Relaxed surfaces of IrPt19Pd4Cu8 (Cmmm)

Miller indices refer to the conventional cell with roughly a = 10.8 Å, b = 11.0 Å, c = 7.7 Å. A slab's termination, or an adsorbate's site, needn't be the most stable one. Unless it was free, the lattice is the bulk crystal's, which may come from another functional.

A (021) slab (16 Cu, 2 Ir, 8 Pd and 38 Pt atoms), relaxed in r2SCAN with the first 32 atoms held:
64
Lattice="10.9242 0 0 -5.4395 9.4736 0 0 0 21.013" pbc="T T F"
Pd 4.045 0.841 5.847
Pd 6.769 5.547 5.847
Pt 6.774 0.836 5.939
Pd 9.492 0.829 5.874
Pt 8.133 3.183 5.939
Pd 1.323 5.558 5.866
Pt 1.326 0.819 5.957
Pt -0.062 3.187 5.957
Pt 2.728 3.178 5.958
Ir 5.41 3.192 6.026
Pt -1.396 5.542 5.966
Pt 4.087 5.525 5.958
Pt -2.777 7.932 5.96
Pt -0.016 7.924 5.966
Pt 2.69 7.941 5.957
Pt 5.435 7.916 5.957
Cu 2.717 1.589 8.144
Pt 5.437 1.608 8.127
Cu 8.18 1.589 8.144
Cu -1.383 3.941 8.144
Pt 1.352 3.957 8.14
Cu 4.087 3.958 8.146
Pt 6.797 3.958 8.127
Pt -2.731 6.321 8.147
Cu -0.002 6.326 8.144
Pt 2.726 6.331 8.14
Cu 5.46 6.326 8.144
Cu -4.092 8.693 8.141
Pt -1.357 8.694 8.147
Cu 1.378 8.711 8.144
Pt -0.002 1.57 8.161
Pt 4.122 8.694 8.161
Pt -1.309 2.327 10.343
Pt 4.137 2.351 10.329
Pt -2.691 4.716 10.322
Pt 0.031 4.718 10.33
Pt 2.768 4.722 10.324
Pt 5.506 4.715 10.329
Pt -4.062 7.109 10.316
Pt 1.408 7.097 10.33
Ir -5.405 9.454 10.329
Pt -2.703 9.457 10.316
Pt 0.055 9.459 10.322
Pt 2.815 9.45 10.343
Pd 1.395 2.345 10.357
Pd 6.869 2.348 10.351
Pd -1.324 7.091 10.368
Pd 4.146 7.096 10.357
Cu 4.165 0.743 12.509
Cu 9.632 0.748 12.535
Cu 5.556 3.108 12.546
Cu 1.452 5.484 12.524
Cu 6.914 5.491 12.509
Cu -2.634 7.85 12.546
Pt 1.431 0.733 12.55
Pt 6.918 0.73 12.558
Cu 0.091 3.121 12.554
Pt 2.835 3.109 12.561
Pt 8.296 3.111 12.558
Pt -1.261 5.468 12.573
Pt 4.2 5.467 12.561
Pt 0.115 7.845 12.573
Cu 2.823 7.84 12.554
Pt 5.562 7.868 12.55

A (021) slab (16 Cu, 2 Ir, 8 Pd and 38 Pt atoms), relaxed in r2SCAN with the first 32 atoms held:
64
Lattice="10.9242 0 0 -5.4395 9.4736 0 0 0 21.013" pbc="T T F"
Pt 1.391 0.758 5.937
Pt 6.88 0.756 5.928
Cu 9.594 0.77 5.945
Cu 0.058 3.14 5.935
Pt 2.795 3.128 5.924
Cu 5.523 3.127 5.942
Pt 8.255 3.131 5.928
Pt -1.294 5.492 5.915
Pt 4.164 5.492 5.924
Cu -2.666 7.868 5.944
Pt 0.078 7.861 5.915
Cu 2.79 7.86 5.935
Pt 5.52 7.89 5.937
Cu 4.129 0.761 5.967
Cu 1.419 5.503 5.954
Cu 6.881 5.514 5.967
Ir 0 0 8.148
Pt 5.462 0 8.148
Pt -1.346 2.348 8.135
Pd 1.367 2.36 8.148
Pt 4.105 2.363 8.145
Pt -2.72 4.737 8.148
Pt 2.742 4.737 8.148
Pt 5.479 4.737 8.145
Pd -1.354 7.108 8.14
Pd 4.118 7.113 8.148
Pt 2.778 9.472 8.135
Pt 2.706 0.002 8.161
Pd 6.838 2.365 8.156
Pt 0.006 4.737 8.151
Pt 1.38 7.11 8.151
Pt 6.831 7.126 8.161
Pt -0.041 1.59 10.313
Pt 5.394 1.609 10.338
Pt 1.32 3.986 10.341
Cu 4.038 3.987 10.325
Pt 6.776 3.995 10.338
Pt -2.775 6.341 10.333
Pt 2.685 6.344 10.341
Pt -1.396 8.722 10.333
Pt 4.085 8.718 10.313
Cu 2.692 1.605 10.379
Cu 8.156 1.603 10.376
Cu -1.417 3.959 10.351
Cu -0.028 6.341 10.375
Cu 5.434 6.34 10.379
Cu -4.129 8.715 10.357
Cu 1.345 8.731 10.351
Ir 5.37 3.216 12.434
Pt 1.278 0.845 12.535
Pt 6.726 0.862 12.547
Pt -0.103 3.211 12.524
Pt 2.686 3.206 12.533
Pt 8.086 3.211 12.547
Pt 4.041 5.548 12.533
Pt -1.442 5.567 12.526
Pt 5.388 7.944 12.535
Pt -2.819 7.956 12.524
Pt -0.062 7.952 12.526
Pt 2.649 7.965 12.524
Pd 4.003 0.867 12.641
Pd 9.451 0.853 12.614
Pd 1.281 5.583 12.629
Pd 6.726 5.571 12.641

A (021) slab with H2O added as an adsorbate (16 Cu, 2 H, 2 Ir, 1 O, 8 Pd and 38 Pt atoms), relaxed in r2SCAN with the first 32 atoms held:
67
Lattice="10.9242 0 0 -5.4395 9.4736 0 0 0 21.013" pbc="T T F"
Pt 1.391 0.758 5.937
Pt 6.88 0.756 5.928
Cu 9.594 0.77 5.945
Cu 0.058 3.14 5.935
Pt 2.795 3.128 5.924
Cu 5.523 3.127 5.942
Pt 8.255 3.131 5.928
Pt -1.294 5.492 5.915
Pt 4.164 5.492 5.924
Cu -2.666 7.868 5.944
Pt 0.078 7.861 5.915
Cu 2.79 7.86 5.935
Pt 5.52 7.89 5.937
Cu 4.129 0.761 5.967
Cu 1.419 5.503 5.954
Cu 6.881 5.514 5.967
Ir 0 0 8.148
Pt 5.462 0 8.148
Pt -1.346 2.348 8.135
Pd 1.367 2.36 8.148
Pt 4.105 2.363 8.145
Pt -2.72 4.737 8.148
Pt 2.742 4.737 8.148
Pt 5.479 4.737 8.145
Pd -1.354 7.108 8.14
Pd 4.118 7.113 8.148
Pt 2.778 9.472 8.135
Pt 2.706 0.002 8.161
Pd 6.838 2.365 8.156
Pt 0.006 4.737 8.151
Pt 1.38 7.11 8.151
Pt 6.831 7.126 8.161
Pt -0.042 1.588 10.314
Cu -1.418 3.96 10.347
Pt 1.316 3.991 10.339
Cu 4.05 3.978 10.347
Pt -2.773 6.336 10.333
Pt 2.683 6.344 10.34
Pt -1.39 8.723 10.334
Cu 1.344 8.728 10.347
Pt 4.087 8.719 10.314
Cu 2.691 1.602 10.376
Pt 5.389 1.624 10.356
Cu 8.156 1.603 10.375
Pt 6.754 3.989 10.356
Cu -0.026 6.341 10.372
Cu 5.435 6.341 10.377
Cu -4.125 8.713 10.355
Pt 1.281 0.838 12.532
Pt 6.746 0.838 12.542
Pt -0.092 3.208 12.518
Pt 2.675 3.199 12.523
Ir 5.409 3.201 12.495
Pt 8.117 3.206 12.536
Pt -1.433 5.568 12.522
Pt 4.039 5.559 12.521
Pt -0.058 7.945 12.524
Pt 5.396 7.945 12.53
Pt -2.812 7.953 12.52
Pt 2.656 7.958 12.518
Pd 3.998 0.849 12.631
Pd 9.463 0.846 12.615
Pd 1.284 5.581 12.627
Pd 6.74 5.581 12.63
O 5.268 3.226 14.751
H 4.318 3.182 14.931
H 5.625 2.355 14.978

A (021) slab with H2O added as an adsorbate (16 Cu, 2 H, 2 Ir, 1 O, 8 Pd and 38 Pt atoms), relaxed in r2SCAN with the first 32 atoms held:
67
Lattice="10.9242 0 0 -5.4395 9.4736 0 0 0 21.013" pbc="T T F"
Pd 4.045 0.841 5.847
Pd 6.769 5.547 5.847
Pt 6.774 0.836 5.939
Pd 9.492 0.829 5.874
Pt 8.133 3.183 5.939
Pd 1.323 5.558 5.866
Pt 1.326 0.819 5.957
Pt -0.062 3.187 5.957
Pt 2.728 3.178 5.958
Ir 5.41 3.192 6.026
Pt -1.396 5.542 5.966
Pt 4.087 5.525 5.958
Pt -2.777 7.932 5.96
Pt -0.016 7.924 5.966
Pt 2.69 7.941 5.957
Pt 5.435 7.916 5.957
Cu 2.717 1.589 8.144
Pt 5.437 1.608 8.127
Cu 8.18 1.589 8.144
Cu -1.383 3.941 8.144
Pt 1.352 3.957 8.14
Cu 4.087 3.958 8.146
Pt 6.797 3.958 8.127
Pt -2.731 6.321 8.147
Cu -0.002 6.326 8.144
Pt 2.726 6.331 8.14
Cu 5.46 6.326 8.144
Cu -4.092 8.693 8.141
Pt -1.357 8.694 8.147
Cu 1.378 8.711 8.144
Pt -0.002 1.57 8.161
Pt 4.122 8.694 8.161
Pt -1.309 2.33 10.341
Pt -2.693 4.716 10.327
Pt 0.035 4.716 10.329
Pt 2.773 4.725 10.322
Pt 5.505 4.715 10.325
Pt -4.058 7.105 10.316
Pt 1.414 7.097 10.322
Pt 2.815 9.446 10.332
Ir -5.404 9.451 10.327
Pt -2.694 9.453 10.34
Pt 0.053 9.461 10.344
Pd 1.401 2.348 10.353
Pt 4.141 2.344 10.351
Pd 6.871 2.345 10.354
Pd -1.319 7.089 10.372
Pd 4.146 7.091 10.359
Cu 9.622 0.746 12.544
Pt 1.382 0.75 12.547
Cu 5.568 3.139 12.53
Cu 1.456 5.478 12.537
Cu 6.91 5.49 12.519
Cu -2.657 7.817 12.538
Cu 4.147 0.717 12.582
Pt 6.951 0.723 12.558
Cu 0.078 3.125 12.567
Pt 2.795 3.132 12.562
Pt 8.295 3.112 12.566
Pt -1.263 5.463 12.579
Pt 4.199 5.469 12.568
Pt 0.148 7.811 12.573
Cu 2.833 7.838 12.571
Pt 5.556 7.869 12.554
O 4.263 0.764 14.726
H 5.207 0.674 14.919
H 4.033 1.676 14.952

A (021) slab with H2O added as an adsorbate (16 Cu, 2 H, 2 Ir, 1 O, 8 Pd and 38 Pt atoms), relaxed in r2SCAN with the first 32 atoms held:
67
Lattice="10.9242 0 0 -5.4395 9.4736 0 0 0 21.013" pbc="T T F"
Pd 4.045 0.841 5.847
Pd 6.769 5.547 5.847
Pt 6.774 0.836 5.939
Pd 9.492 0.829 5.874
Pt 8.133 3.183 5.939
Pd 1.323 5.558 5.866
Pt 1.326 0.819 5.957
Pt -0.062 3.187 5.957
Pt 2.728 3.178 5.958
Ir 5.41 3.192 6.026
Pt -1.396 5.542 5.966
Pt 4.087 5.525 5.958
Pt -2.777 7.932 5.96
Pt -0.016 7.924 5.966
Pt 2.69 7.941 5.957
Pt 5.435 7.916 5.957
Cu 2.717 1.589 8.144
Pt 5.437 1.608 8.127
Cu 8.18 1.589 8.144
Cu -1.383 3.941 8.144
Pt 1.352 3.957 8.14
Cu 4.087 3.958 8.146
Pt 6.797 3.958 8.127
Pt -2.731 6.321 8.147
Cu -0.002 6.326 8.144
Pt 2.726 6.331 8.14
Cu 5.46 6.326 8.144
Cu -4.092 8.693 8.141
Pt -1.357 8.694 8.147
Cu 1.378 8.711 8.144
Pt -0.002 1.57 8.161
Pt 4.122 8.694 8.161
Pt -1.314 2.33 10.335
Pt 4.119 2.359 10.35
Pt -2.695 4.717 10.327
Pt 0.032 4.719 10.33
Pt 2.768 4.718 10.34
Pt 5.504 4.714 10.329
Pt -4.06 7.106 10.318
Pt 1.409 7.098 10.325
Ir -5.41 9.453 10.328
Pt -2.702 9.455 10.318
Pt 0.05 9.464 10.323
Pt 2.806 9.451 10.339
Pd 6.862 2.348 10.353
Pd 1.399 2.352 10.371
Pd -1.326 7.092 10.374
Pd 4.141 7.095 10.354
Pt 1.407 0.72 12.545
Cu 4.159 0.716 12.509
Cu 9.618 0.749 12.536
Cu 0.062 3.115 12.539
Cu 5.576 3.128 12.548
Cu 1.446 5.508 12.511
Cu 6.916 5.493 12.521
Pt 6.912 0.732 12.564
Pt 2.856 3.098 12.615
Pt 8.291 3.11 12.563
Pt -1.262 5.469 12.582
Pt 4.209 5.493 12.567
Cu -2.641 7.845 12.557
Pt 0.111 7.845 12.58
Cu 2.817 7.846 12.564
Pt 5.555 7.865 12.555
O 2.642 3.293 14.957
H 1.699 3.437 15.105
H 3.056 4.159 15.08

A (021) slab with NH3 added as an adsorbate (16 Cu, 3 H, 2 Ir, 1 N, 8 Pd and 38 Pt atoms), relaxed in r2SCAN with the first 32 atoms held:
68
Lattice="10.9242 0 0 -5.4395 9.4736 0 0 0 21.013" pbc="T T F"
Pt 1.391 0.758 5.937
Pt 6.88 0.756 5.928
Cu 9.594 0.77 5.945
Cu 0.058 3.14 5.935
Pt 2.795 3.128 5.924
Cu 5.523 3.127 5.942
Pt 8.255 3.131 5.928
Pt -1.294 5.492 5.915
Pt 4.164 5.492 5.924
Cu -2.666 7.868 5.944
Pt 0.078 7.861 5.915
Cu 2.79 7.86 5.935
Pt 5.52 7.89 5.937
Cu 4.129 0.761 5.967
Cu 1.419 5.503 5.954
Cu 6.881 5.514 5.967
Ir 0 0 8.148
Pt 5.462 0 8.148
Pt -1.346 2.348 8.135
Pd 1.367 2.36 8.148
Pt 4.105 2.363 8.145
Pt -2.72 4.737 8.148
Pt 2.742 4.737 8.148
Pt 5.479 4.737 8.145
Pd -1.354 7.108 8.14
Pd 4.118 7.113 8.148
Pt 2.778 9.472 8.135
Pt 2.706 0.002 8.161
Pd 6.838 2.365 8.156
Pt 0.006 4.737 8.151
Pt 1.38 7.11 8.151
Pt 6.831 7.126 8.161
Pt -0.043 1.589 10.314
Cu -1.419 3.961 10.348
Pt 1.316 3.991 10.34
Pt -2.774 6.335 10.334
Pt 2.679 6.345 10.339
Pt -1.39 8.726 10.334
Cu 1.343 8.732 10.349
Pt 4.085 8.72 10.314
Cu 2.691 1.604 10.375
Pt 5.387 1.635 10.363
Cu 8.153 1.604 10.375
Cu 4.056 3.976 10.358
Pt 6.75 3.989 10.363
Cu -0.028 6.341 10.373
Cu 5.434 6.342 10.374
Cu -4.125 8.713 10.355
Pt 1.28 0.838 12.531
Pt 6.748 0.838 12.541
Pt -0.095 3.209 12.52
Pt 2.668 3.201 12.518
Pt 8.118 3.205 12.54
Pt -1.434 5.569 12.525
Pt 4.038 5.565 12.517
Pt -0.058 7.945 12.524
Pt 5.396 7.947 12.531
Pt -2.813 7.954 12.521
Pt 2.655 7.958 12.52
Pd 3.998 0.849 12.625
Pd 9.462 0.847 12.615
Ir 5.398 3.199 12.552
Pd 1.283 5.582 12.629
Pd 6.74 5.585 12.626
N 5.289 3.273 14.683
H 5.318 2.326 15.048
H 4.438 3.727 14.999
H 6.091 3.785 15.035

A (021) slab with NH3 added as an adsorbate (16 Cu, 3 H, 2 Ir, 1 N, 8 Pd and 38 Pt atoms), relaxed in r2SCAN with the first 32 atoms held:
68
Lattice="10.9242 0 0 -5.4395 9.4736 0 0 0 21.013" pbc="T T F"
Pd 4.045 0.841 5.847
Pd 6.769 5.547 5.847
Pt 6.774 0.836 5.939
Pd 9.492 0.829 5.874
Pt 8.133 3.183 5.939
Pd 1.323 5.558 5.866
Pt 1.326 0.819 5.957
Pt -0.062 3.187 5.957
Pt 2.728 3.178 5.958
Ir 5.41 3.192 6.026
Pt -1.396 5.542 5.966
Pt 4.087 5.525 5.958
Pt -2.777 7.932 5.96
Pt -0.016 7.924 5.966
Pt 2.69 7.941 5.957
Pt 5.435 7.916 5.957
Cu 2.717 1.589 8.144
Pt 5.437 1.608 8.127
Cu 8.18 1.589 8.144
Cu -1.383 3.941 8.144
Pt 1.352 3.957 8.14
Cu 4.087 3.958 8.146
Pt 6.797 3.958 8.127
Pt -2.731 6.321 8.147
Cu -0.002 6.326 8.144
Pt 2.726 6.331 8.14
Cu 5.46 6.326 8.144
Cu -4.092 8.693 8.141
Pt -1.357 8.694 8.147
Cu 1.378 8.711 8.144
Pt -0.002 1.57 8.161
Pt 4.122 8.694 8.161
Pt -1.314 2.332 10.336
Pt -2.697 4.717 10.327
Pt 0.031 4.72 10.333
Pt 5.501 4.714 10.328
Pt -4.061 7.107 10.318
Pt 1.409 7.097 10.326
Ir -5.413 9.453 10.326
Pt -2.704 9.459 10.316
Pt 0.049 9.467 10.322
Pt 2.804 9.452 10.338
Pd 6.861 2.348 10.351
Pd 1.4 2.355 10.383
Pt 4.115 2.362 10.358
Pt 2.766 4.709 10.354
Pd -1.327 7.094 10.374
Pd 4.139 7.095 10.352
Pt 1.394 0.719 12.542
Cu 4.15 0.718 12.494
Cu 9.609 0.752 12.535
Cu 0.043 3.119 12.545
Cu 5.57 3.132 12.534
Cu 1.437 5.52 12.515
Cu 6.912 5.496 12.522
Pt 6.904 0.737 12.565
Pt 8.281 3.115 12.564
Pt -1.273 5.476 12.584
Pt 4.207 5.502 12.566
Cu -2.646 7.85 12.558
Pt 0.101 7.852 12.581
Cu 2.809 7.853 12.562
Pt 5.549 7.867 12.555
Pt 2.82 3.119 12.668
N 2.725 3.148 14.812
H 1.844 3.536 15.125
H 2.817 2.207 15.179
H 3.481 3.722 15.167

A (201) slab (16 Cu, 2 Ir, 8 Pd and 38 Pt atoms), relaxed in r2SCAN with the first 32 atoms held:
64
Lattice="10.847 0 0 5.4235 9.4828 0 0 0 21.0637" pbc="T T F"
Pd 5.424 7.888 5.848
Pd 2.7 3.153 5.864
Pd 8.147 3.153 5.864
Pd 10.847 7.898 5.866
Pt 1.34 0.785 5.961
Pt 4.082 0.8 5.979
Pt 6.765 0.8 5.979
Pt 9.507 0.785 5.961
Cu 5.424 3.13 5.989
Cu 10.847 3.128 5.994
Pt 4.051 5.531 5.971
Pt 6.796 5.531 5.971
Pt 9.484 5.558 5.988
Pt 12.211 5.558 5.988
Cu 8.126 7.879 5.98
Cu 13.568 7.879 5.98
Pt 2.712 1.577 8.168
Cu 5.424 1.566 8.184
Pt 8.135 1.577 8.168
Cu 10.847 1.588 8.153
Pt 4.067 3.941 8.168
Pt 6.78 3.941 8.168
Pt 9.494 3.975 8.174
Pt 12.2 3.975 8.174
Pt 5.424 6.318 8.168
Cu 8.132 6.318 8.168
Ir 10.847 6.318 8.168
Cu 13.562 6.318 8.168
Pt 6.78 8.695 8.169
Pt 9.494 8.662 8.162
Pt 12.2 8.662 8.162
Pt 14.914 8.695 8.169
Pt 9.494 7.107 10.338
Pt 12.2 7.107 10.338
Cu 5.424 0.008 10.413
Cu 10.847 0.004 10.402
Pt 4.063 2.38 10.361
Pt 6.784 2.38 10.361
Pt 9.493 2.372 10.355
Pt 12.201 2.372 10.355
Cu 8.135 4.749 10.407
Cu 13.559 4.749 10.407
Pd 5.424 4.757 10.39
Pd 10.847 4.75 10.381
Pt 6.782 7.121 10.37
Pt 14.912 7.121 10.37
Pd 8.146 9.478 10.398
Pd 13.549 9.478 10.398
Ir 5.424 3.163 12.507
Pt 1.348 0.805 12.601
Pt 9.499 0.805 12.601
Pt 4.071 0.857 12.624
Pt 6.776 0.857 12.624
Cu 2.709 3.202 12.587
Cu 8.138 3.202 12.587
Pt 10.847 3.186 12.602
Pt 4.06 5.492 12.621
Pt 6.787 5.492 12.621
Pt 9.483 5.56 12.607
Pt 12.211 5.56 12.607
Cu 5.424 7.926 12.573
Pt 8.14 7.909 12.612
Pt 13.554 7.909 12.612
Cu 10.847 7.969 12.564

A (201) slab (16 Cu, 2 Ir, 8 Pd and 38 Pt atoms), relaxed in r2SCAN with the first 32 atoms held:
64
Lattice="10.847 0 0 5.4235 9.4828 0 0 0 21.0637" pbc="T T F"
Pt 1.347 0.79 5.942
Pt 4.073 0.837 5.913
Pt 6.774 0.837 5.913
Pt 9.5 0.79 5.942
Cu 2.705 3.193 5.936
Cu 8.142 3.193 5.936
Pt 10.847 3.179 5.931
Pt 4.057 5.479 5.921
Pt 6.79 5.479 5.921
Pt 9.481 5.546 5.936
Pt 12.213 5.546 5.936
Pt 8.14 7.905 5.928
Pt 13.554 7.905 5.928
Ir 5.424 3.158 6.005
Cu 5.424 7.916 5.961
Cu 10.847 7.961 5.972
Pt 4.07 2.383 8.137
Pt 6.777 2.383 8.137
Pt 1.356 2.365 8.166
Pt 9.491 2.365 8.166
Cu 2.712 4.739 8.16
Pd 5.424 4.733 8.153
Cu 8.135 4.739 8.16
Pd 10.847 4.744 8.168
Pt 4.067 7.112 8.155
Pt 6.78 7.112 8.155
Pt 9.494 7.095 8.184
Pt 12.2 7.095 8.184
Cu 5.424 9.48 8.16
Pd 8.145 9.48 8.16
Cu 10.847 9.48 8.16
Pd 13.549 9.48 8.16
Pt 2.713 1.581 10.365
Cu 5.424 1.557 10.35
Pt 8.134 1.581 10.365
Cu 10.847 1.578 10.379
Pt 4.067 3.931 10.362
Pt 6.78 3.931 10.362
Pt 9.493 3.959 10.361
Pt 12.201 3.959 10.361
Pt 5.424 6.324 10.361
Cu 8.128 6.311 10.368
Ir 10.847 6.307 10.365
Cu 13.566 6.311 10.368
Pt 9.495 8.643 10.371
Pt 12.199 8.643 10.371
Pt 6.779 8.685 10.371
Pt 14.915 8.685 10.371
Cu 5.424 3.121 12.542
Cu 10.847 3.12 12.545
Pt 9.483 5.547 12.548
Pt 12.211 5.547 12.548
Pt 1.341 0.779 12.574
Pt 4.082 0.787 12.553
Pt 6.765 0.787 12.553
Pt 9.506 0.779 12.574
Pt 4.053 5.522 12.561
Pt 6.794 5.522 12.561
Cu 8.127 7.87 12.557
Cu 13.567 7.87 12.557
Pd 2.704 3.146 12.672
Pd 8.143 3.146 12.672
Pd 5.424 7.881 12.691
Pd 10.847 7.886 12.669

A (201) slab with H2O added as an adsorbate (16 Cu, 2 H, 2 Ir, 1 O, 8 Pd and 38 Pt atoms), relaxed in r2SCAN with the first 32 atoms held:
67
Lattice="10.847 0 0 5.4235 9.4828 0 0 0 21.0637" pbc="T T F"
Pd 5.424 7.888 5.848
Pd 2.7 3.153 5.864
Pd 8.147 3.153 5.864
Pd 10.847 7.898 5.866
Pt 1.34 0.785 5.961
Pt 4.082 0.8 5.979
Pt 6.765 0.8 5.979
Pt 9.507 0.785 5.961
Cu 5.424 3.13 5.989
Cu 10.847 3.128 5.994
Pt 4.051 5.531 5.971
Pt 6.796 5.531 5.971
Pt 9.484 5.558 5.988
Pt 12.211 5.558 5.988
Cu 8.126 7.879 5.98
Cu 13.568 7.879 5.98
Pt 2.712 1.577 8.168
Cu 5.424 1.566 8.184
Pt 8.135 1.577 8.168
Cu 10.847 1.588 8.153
Pt 4.067 3.941 8.168
Pt 6.78 3.941 8.168
Pt 9.494 3.975 8.174
Pt 12.2 3.975 8.174
Pt 5.424 6.318 8.168
Cu 8.132 6.318 8.168
Ir 10.847 6.318 8.168
Cu 13.562 6.318 8.168
Pt 6.78 8.695 8.169
Pt 9.494 8.662 8.162
Pt 12.2 8.662 8.162
Pt 14.914 8.695 8.169
Pt 9.494 7.11 10.341
Pt 12.2 7.11 10.341
Pd 2.718 0.003 10.396
Cu 5.423 0.008 10.401
Pd 8.129 0.004 10.396
Cu 10.846 0.013 10.405
Pt 4.073 2.39 10.385
Pt 6.776 2.387 10.383
Pt 9.49 2.377 10.357
Pt 12.206 2.378 10.358
Pd 5.425 4.75 10.408
Cu 8.135 4.752 10.404
Pd 10.847 4.754 10.387
Cu 13.56 4.751 10.407
Pt 6.778 7.127 10.366
Pt 14.914 7.127 10.367
Pt 1.346 0.812 12.61
Pt 4.076 0.822 12.615
Pt 6.769 0.822 12.621
Pt 9.5 0.814 12.612
Cu 2.704 3.211 12.583
Ir 5.417 3.178 12.578
Cu 8.145 3.211 12.572
Pt 10.848 3.19 12.605
Pt 4.053 5.536 12.611
Pt 6.798 5.529 12.616
Pt 9.483 5.56 12.616
Pt 12.211 5.563 12.614
Cu 5.423 7.94 12.579
Pt 8.14 7.918 12.614
Pt 13.549 7.922 12.615
Cu 10.846 7.957 12.577
O 5.458 3.198 14.806
H 5.961 2.397 15.017
H 6.031 3.948 15.022

A (201) slab with H2O added as an adsorbate (16 Cu, 2 H, 2 Ir, 1 O, 8 Pd and 38 Pt atoms), relaxed in r2SCAN with the first 32 atoms held:
67
Lattice="10.847 0 0 5.4235 9.4828 0 0 0 21.0637" pbc="T T F"
Pt 1.347 0.79 5.942
Pt 4.073 0.837 5.913
Pt 6.774 0.837 5.913
Pt 9.5 0.79 5.942
Cu 2.705 3.193 5.936
Cu 8.142 3.193 5.936
Pt 10.847 3.179 5.931
Pt 4.057 5.479 5.921
Pt 6.79 5.479 5.921
Pt 9.481 5.546 5.936
Pt 12.213 5.546 5.936
Pt 8.14 7.905 5.928
Pt 13.554 7.905 5.928
Ir 5.424 3.158 6.005
Cu 5.424 7.916 5.961
Cu 10.847 7.961 5.972
Pt 4.07 2.383 8.137
Pt 6.777 2.383 8.137
Pt 1.356 2.365 8.166
Pt 9.491 2.365 8.166
Cu 2.712 4.739 8.16
Pd 5.424 4.733 8.153
Cu 8.135 4.739 8.16
Pd 10.847 4.744 8.168
Pt 4.067 7.112 8.155
Pt 6.78 7.112 8.155
Pt 9.494 7.095 8.184
Pt 12.2 7.095 8.184
Cu 5.424 9.48 8.16
Pd 8.145 9.48 8.16
Cu 10.847 9.48 8.16
Pd 13.549 9.48 8.16
Cu 5.425 1.553 10.349
Pt 2.715 1.579 10.377
Pt 8.132 1.579 10.371
Cu 10.846 1.571 10.379
Pt 4.064 3.925 10.376
Pt 6.779 3.931 10.361
Pt 12.205 3.948 10.38
Pt 9.494 3.953 10.363
Pt 5.429 6.321 10.364
Cu 8.131 6.304 10.368
Ir 10.845 6.307 10.37
Cu 13.564 6.306 10.359
Pt 9.495 8.639 10.369
Pt 12.2 8.645 10.373
Pt 6.78 8.676 10.372
Pt 14.914 8.678 10.375
Cu 5.436 3.115 12.529
Cu 10.832 3.114 12.541
Pt 12.208 5.563 12.544
Pt 1.337 0.761 12.573
Pt 4.087 0.774 12.554
Pt 6.764 0.787 12.564
Pt 9.504 0.778 12.582
Pt 4.045 5.54 12.556
Pt 6.796 5.52 12.568
Pt 9.483 5.542 12.554
Cu 8.128 7.864 12.565
Cu 13.563 7.881 12.569
Pd 2.697 3.147 12.72
Pd 8.141 3.144 12.676
Pd 5.421 7.878 12.697
Pd 10.844 7.889 12.676
O 2.835 3.064 15.056
H 3.264 2.208 15.182
H 3.516 3.721 15.245

A (201) slab with H2O added as an adsorbate (16 Cu, 2 H, 2 Ir, 1 O, 8 Pd and 38 Pt atoms), relaxed in r2SCAN with the first 32 atoms held:
67
Lattice="10.847 0 0 5.4235 9.4828 0 0 0 21.0637" pbc="T T F"
Pd 5.424 7.888 5.848
Pd 2.7 3.153 5.864
Pd 8.147 3.153 5.864
Pd 10.847 7.898 5.866
Pt 1.34 0.785 5.961
Pt 4.082 0.8 5.979
Pt 6.765 0.8 5.979
Pt 9.507 0.785 5.961
Cu 5.424 3.13 5.989
Cu 10.847 3.128 5.994
Pt 4.051 5.531 5.971
Pt 6.796 5.531 5.971
Pt 9.484 5.558 5.988
Pt 12.211 5.558 5.988
Cu 8.126 7.879 5.98
Cu 13.568 7.879 5.98
Pt 2.712 1.577 8.168
Cu 5.424 1.566 8.184
Pt 8.135 1.577 8.168
Cu 10.847 1.588 8.153
Pt 4.067 3.941 8.168
Pt 6.78 3.941 8.168
Pt 9.494 3.975 8.174
Pt 12.2 3.975 8.174
Pt 5.424 6.318 8.168
Cu 8.132 6.318 8.168
Ir 10.847 6.318 8.168
Cu 13.562 6.318 8.168
Pt 6.78 8.695 8.169
Pt 9.494 8.662 8.162
Pt 12.2 8.662 8.162
Pt 14.914 8.695 8.169
Pt 9.493 7.104 10.338
Pt 12.201 7.104 10.338
Cu 5.424 0.005 10.409
Pt 4.063 2.383 10.365
Pt 6.784 2.383 10.365
Pt 9.492 2.376 10.357
Pt 12.202 2.376 10.357
Pd 5.424 4.762 10.392
Cu 8.135 4.751 10.404
Pd 10.847 4.753 10.384
Cu 13.559 4.751 10.404
Pt 6.776 7.129 10.394
Pt 14.918 7.129 10.394
Cu 5.424 9.477 10.422
Pd 8.146 9.48 10.398
Pd 13.548 9.48 10.398
Ir 5.424 3.159 12.509
Pt 1.352 0.819 12.599
Pt 4.077 0.85 12.626
Pt 6.77 0.85 12.626
Pt 9.495 0.819 12.599
Cu 2.709 3.195 12.602
Cu 8.138 3.195 12.602
Pt 10.847 3.188 12.604
Pt 4.049 5.474 12.623
Pt 6.798 5.474 12.623
Pt 9.483 5.552 12.615
Pt 12.212 5.552 12.615
Pt 8.163 7.915 12.609
Pt 13.531 7.915 12.609
Cu 10.847 7.959 12.576
Cu 5.424 7.916 12.681
O 5.424 7.8 14.875
H 4.656 7.234 15.04
H 6.191 7.234 15.04
